Relaxed structures: Al0.75Ga0.25As/In0.125Al0.125Ga0.75As0.375P0.625 on GaAs(001)

Each layer is strained to the substrate's lattice, and an alloy is one quasirandom cell.

Bulk In0.125Al0.125Ga0.75As0.375P0.625, strained in its (001) plane (2 Al, 6 As, 12 Ga, 2 In and 10 P atoms), relaxed in r2SCAN+rVV10:
32
Lattice="7.9917 0 0 0 7.9917 0 0 0 10.9943" pbc="T T T"
Al 0.02 0.068 0.712
Ga 0.018 3.928 0.698
Ga 3.968 3.973 0.736
Al 3.973 0.02 0.753
P 6.005 0.119 2.003
P 6.014 3.893 1.979
P 1.982 0.016 2.083
P 1.966 3.984 2.059
Ga 1.983 2.019 3.416
Ga 6.015 2.025 3.427
Ga 1.935 5.979 3.376
In 6.064 5.985 3.387
P 3.988 2.094 4.703
P 0.018 2.001 4.789
As 3.897 5.903 4.787
P 0.111 5.997 4.869
Ga 0.063 3.981 6.15
Ga 0.065 0.018 6.155
In 3.942 0.068 6.195
Ga 3.934 3.929 6.188
As 6.007 3.978 7.53
P 1.892 0.017 7.641
As 6.102 0.008 7.612
P 1.983 3.962 7.558
Ga 1.93 2.009 8.929
Ga 1.974 5.969 8.892
Ga 6.059 2.014 8.996
Ga 6.009 5.97 8.958
P 0.028 2.007 10.331
As 3.967 1.991 10.302
As 3.978 5.995 10.334
As 0.012 5.981 10.363

A superlattice of the two layers (23 Al, 31 As, 22 Ga, 3 In and 17 P atoms), relaxed in r2SCAN:
96
Lattice="7.9917 0 0 0 7.9917 0 0 0 33.5149" pbc="T T T"
Al 0.022 0.022 0.68
Al 3.981 0.062 0.722
Ga 3.984 3.934 0.713
Al 0.021 3.975 0.676
As 1.991 0.03 2.14
As 6.006 0.009 2.1
As 1.99 3.968 2.139
As 6.009 3.987 2.101
Al 6.005 1.998 3.536
Al 2 5.995 3.528
Al 5.995 5.995 3.518
Al 1.991 1.999 3.579
As 4.001 5.994 4.948
As 7.989 5.993 4.949
As 4.008 1.998 4.962
As 7.982 1.998 4.98
Ga 4.001 3.997 6.385
Al 7.99 4.001 6.382
Ga 4.001 7.991 6.386
Al 7.99 7.986 6.383
As 1.996 3.998 7.802
As 5.998 4.001 7.808
As 1.997 7.99 7.805
As 5.997 7.986 7.81
Al 2 2.001 9.221
Ga 5.992 2 9.23
Al 2.001 5.992 9.224
Al 5.991 5.992 9.231
As 0 5.994 10.644
As 3.996 5.996 10.643
As 0.005 1.999 10.653
As 3.992 1.996 10.651
Ga 3.999 4.001 12.07
Al 7.988 4.001 12.069
Al 4 7.985 12.068
Al 7.988 7.987 12.07
As 1.996 4.01 13.489
As 5.994 4.002 13.501
As 2.002 7.979 13.482
As 5.99 7.986 13.495
Al 2.007 1.997 14.876
Al 5.982 1.997 14.909
Al 2.002 5.997 14.932
Al 5.988 5.996 14.932
As 0.017 1.982 16.281
As 3.975 1.991 16.32
As 7.989 6.007 16.349
As 3.996 6.004 16.368
Ga 0.011 3.961 17.708
Al 0.01 0.032 17.759
Al 3.98 0.024 17.782
Ga 3.978 3.976 17.76
P 6.018 3.9 19.014
P 1.985 0.015 19.115
P 6.001 0.117 19.052
P 1.964 3.991 19.077
Ga 1.978 2.024 20.445
Ga 1.939 5.98 20.414
In 6.055 5.985 20.438
Ga 6.017 2.031 20.465
P 3.983 2.098 21.743
P 0.019 2.004 21.832
As 3.891 5.902 21.841
P 0.113 5.997 21.911
Ga 0.067 0.018 23.205
In 3.943 0.073 23.247
Ga 3.93 3.926 23.241
Ga 0.064 3.982 23.199
P 1.98 3.963 24.612
As 6.008 3.976 24.584
P 1.889 0.02 24.698
As 6.105 0.008 24.672
Ga 1.926 2.012 25.99
Ga 1.969 5.968 25.952
Ga 6.011 5.965 26.02
Ga 6.063 2.016 26.06
P 0.03 2.015 27.405
As 3.965 1.992 27.361
As 0.013 5.972 27.436
As 3.974 5.992 27.392
Al 3.968 0.018 28.801
Al 0.024 0.066 28.767
Ga 0.022 3.926 28.794
Ga 3.965 3.972 28.794
P 6.002 0.114 30.039
P 1.984 0.014 30.143
P 5.994 3.89 30.059
P 1.989 3.98 30.157
In 6.041 5.999 31.447
Ga 1.999 1.998 31.507
Ga 5.991 2.001 31.483
Ga 1.952 5.992 31.462
P 3.999 1.994 32.839
P 7.988 1.998 32.837
P 0.097 5.995 32.925
As 3.907 5.999 32.913
